Relaxed surfaces of CrVO4 (C2/m)

Miller indices refer to the conventional cell with roughly a = 9.8 Å, b = 8.8 Å, c = 6.8 Å, beta = 107.6°. A slab's termination, or an adsorbate's site, needn't be the most stable one. Unless it was free, the lattice is the bulk crystal's, which may come from another functional.

A (110) slab (16 Cr, 64 O and 16 V atoms), relaxed in r2SCAN+U:
96
Lattice="6.6017 0 0 -3.0222 13.3028 0 0 0 26.0349" pbc="T T F"
O 0.74 2.071 7.444
O -0.771 8.722 7.444
O 4.205 6.514 7.604
O 2.694 13.166 7.604
O -0.49 4.87 7.666
O -2.001 11.521 7.666
Cr 1.056 0.224 7.842
O 2.973 0.419 7.809
O 4.544 2.659 7.803
Cr -0.455 6.875 7.842
O 1.462 7.071 7.809
O 3.033 9.31 7.803
O 2.269 4.281 7.854
O 0.758 10.932 7.854
Cr 4.173 4.532 7.988
Cr 2.662 11.183 7.988
V 0.751 3.615 8.176
V -0.76 10.266 8.176
V 4.477 1.019 8.277
V 2.966 7.67 8.277
O 1.123 0.36 9.685
O -0.388 7.011 9.685
O 0.445 3.391 9.808
O 3.976 4.724 9.829
O -1.066 10.042 9.808
O 2.465 11.376 9.829
O 4.786 0.954 9.928
O 3.274 7.606 9.928
V 1.494 0.292 11.312
V -0.017 6.943 11.312
V 3.684 4.327 11.428
V 2.172 10.978 11.428
O 2.983 0.89 11.739
O 4.913 3.077 11.743
Cr 0.266 3.457 11.727
O 2.201 3.639 11.688
O 1.472 7.542 11.739
O 3.402 9.728 11.743
Cr -1.245 10.109 11.727
O 0.69 10.291 11.688
Cr 4.87 1.113 11.832
O -0.114 5.332 11.803
Cr 3.359 7.764 11.832
O -1.625 11.983 11.803
O 0.282 1.432 12.121
O -1.229 8.083 12.121
O 3.624 5.874 12.307
O 2.113 12.525 12.307
O 0.117 3.471 13.728
O -1.394 10.122 13.728
O 4.971 1.262 13.914
O 3.46 7.913 13.914
Cr 0.382 1.58 14.203
O 3.855 4.013 14.232
Cr -1.129 8.232 14.203
O 2.344 10.664 14.232
O 2.269 1.803 14.296
O 1.541 5.705 14.347
Cr 3.476 5.887 14.307
O -1.172 6.268 14.292
O 0.758 8.454 14.296
O 0.03 12.357 14.347
Cr 1.965 12.539 14.307
O -2.683 12.919 14.292
V 0.058 5.018 14.607
V -1.453 11.669 14.607
V 3.759 2.401 14.723
V 2.248 9.053 14.723
O 0.467 1.739 16.107
O -1.044 8.39 16.106
O -0.234 4.62 16.206
O 3.296 5.954 16.227
O -1.745 11.272 16.206
O 1.785 12.605 16.227
O 4.129 2.333 16.35
O 2.618 8.985 16.35
V 0.775 1.674 17.758
V -0.736 8.326 17.758
V 2.99 5.73 17.859
V 1.479 12.381 17.859
Cr -0.431 4.813 18.047
Cr -1.943 11.464 18.047
O 0.709 0.034 18.232
O 2.279 2.274 18.225
Cr 4.196 2.47 18.193
O 1.472 5.063 18.181
O -0.803 6.686 18.232
O 0.768 8.925 18.225
Cr 2.685 9.121 18.193
O -0.039 11.715 18.181
O -0.464 2.83 18.431
O 4.232 4.475 18.369
O -1.975 9.482 18.431
O 2.72 11.126 18.369
O 4.513 0.622 18.591
O 3.001 7.274 18.591

A (001) slab (8 Cr, 32 O and 8 V atoms), relaxed in r2SCAN+U with the first 23 atoms held:
48
Lattice="6.6017 0 0 -0.6745 6.5671 0 0 0 27.9732" pbc="T T F"
O 0.279 5.707 11.574
O 2.955 1.387 11.661
O 4.849 3.486 11.661
Cr 1.064 1.179 11.84
Cr 4.863 5.388 11.84
O 1.078 3.081 12.019
O 2.972 5.18 12.019
O 5.648 0.86 12.105
V 1.475 4.627 12.5
O 1.028 0.896 13.79
O 5.141 5.453 13.79
Cr 5.669 0.842 14.168
O 1.375 4.718 14.183
O 3.736 0.84 14.374
O 5.473 2.765 14.374
V 2.245 0.969 15.095
V 5.193 4.234 15.095
O 1.965 2.439 15.816
O 3.702 4.363 15.816
O 6.064 0.486 16.007
Cr 1.769 4.361 16.022
O -0.191 4.307 16.4
O 1.623 6.317 16.4
O 4.463 0.214 7.413
O 6.17 2.105 7.413
Cr 4.236 2.135 7.74
O 2.294 2.119 7.754
O 4.053 4.069 7.754
V 0.804 2.318 8.535
V 3.704 5.53 8.535
O 0.48 3.816 9.257
O 2.18 5.699 9.257
O 4.548 1.854 9.539
Cr 0.325 5.665 9.626
O 0.84 1.072 9.862
O 4.947 5.622 9.862
V 4.453 1.939 11.2
V 5.967 0.573 17.719
O 1.776 4.356 18.046
O 4.447 0.035 18.197
O 6.347 2.14 18.197
Cr -0.292 4.063 18.271
Cr 1.855 6.443 18.271
O -0.101 6.049 18.5
O 2.521 1.654 18.808
O 4.539 3.89 18.808
V 2.932 3.312 19.104
O 2.5 3.702 20.581
